Relaxed structures from a DFT study of gaseous IO; name: iodine monoxide

They can include metastable forms and fragments. An ion may have rearranged or come apart. Learned potentials proposed many of the starting structures.

The neutral form of OI (1 I and 1 O atoms, doublet), relaxed in ωB97X-D3(BJ):
2
pbc="F F F"
O -0.005 0.848 -0.388
I 0.005 -0.848 0.388

The cation of OI (1 I and 1 O atoms, charge +1, triplet), relaxed in ωB97X-D3(BJ):
2
pbc="F F F"
O -0.007 0.792 -0.407
I 0.007 -0.792 0.407

The anion of OI (1 I and 1 O atoms, charge -1, singlet), relaxed in ωB97X-D3(BJ):
2
pbc="F F F"
O -0.008 0.86 -0.427
I 0.008 -0.86 0.427
